Relaxed point defects in GaTi8N4 (I4/m)

Each is one defect in a periodic cell, named by the atoms that it adds and removes. Nearby atoms may have rearranged, and its site needn't be the most stable one. Unless it was free, the lattice is the bulk crystal's, which may come from another functional.

One interstitial S atom (Ga5N20STi40), relaxed in LDA with the lattice free:
66
Lattice="-0.152 10.0118 0 -5.2438 -4.9299 -7.4317 -5.244 -4.93 7.4316" pbc="T T T"
N -6.895 -1.749 -4.468
Ti -4.888 -1.747 -4.474
Ti -5.787 1.865 -4.467
N -3.778 1.874 -4.462
Ga -5.397 5.077 -4.479
Ti -7.252 -6.275 -2.977
Ti -6.915 -3.152 -2.977
N -3.553 -1.648 -2.977
Ti -6.868 -0.326 -2.977
Ti -3.856 0.446 -2.977
N -7.186 1.696 -2.977
Ti -3.754 3.284 -2.977
Ti -3.39 6.377 -2.977
N -8.664 -6.452 -1.489
Ti -9.053 -4.483 -1.482
Ti -8.913 -1.734 -1.466
N -6.895 -1.749 -1.487
Ti -4.888 -1.747 -1.481
Ti -2.108 -1.443 -1.461
Ti -5.787 1.865 -1.488
N -3.778 1.874 -1.493
Ti -1.743 1.86 -1.472
Ti -1.593 4.606 -1.481
Ga -5.397 5.077 -1.476
N -1.981 6.577 -1.498
Ti -8.536 1.576 -1.447
Ti -10.107 -6.67 -0.017
Ti -7.261 -6.285 0.018
Ti -6.929 -3.152 0.018
N -8.997 -3.084 0.014
N -3.474 -1.552 0.011
Ti -6.842 -0.327 -0.007
Ga -10.581 0.133 -0.015
Ti -3.834 0.453 0.005
N -7.181 1.682 0.023
N -1.663 3.219 0.018
Ti -3.73 3.274 0.001
Ti -3.379 6.421 -0.002
Ti -0.55 6.795 -0.017
N -8.718 -6.482 1.466
Ti -9.078 -4.477 1.472
Ti -8.974 -1.656 1.476
N -6.907 -1.711 1.459
Ti -4.863 -1.74 1.494
Ti -2.017 -1.355 1.459
Ti -8.623 1.491 1.479
N -3.753 1.846 1.463
Ti -1.685 1.778 1.459
Ti -5.794 1.865 1.494
Ti -1.598 4.603 1.484
Ga -5.337 5.063 1.491
N -1.937 6.612 1.454
Ti -7.352 -6.373 2.938
Ti -6.987 -3.07 2.948
Ti -3.669 3.196 2.943
Ti -3.292 6.506 2.924
N -3.42 -1.522 2.966
Ti -6.837 -0.324 2.958
Ti -3.809 0.447 2.959
N -7.225 1.647 2.975
S -6.759 -4.767 4.454
N -6.914 -1.698 4.454
Ti -4.841 -1.692 4.454
Ti -5.78 1.813 4.454
N -3.731 1.833 4.454
Ga -4.627 5.016 4.454
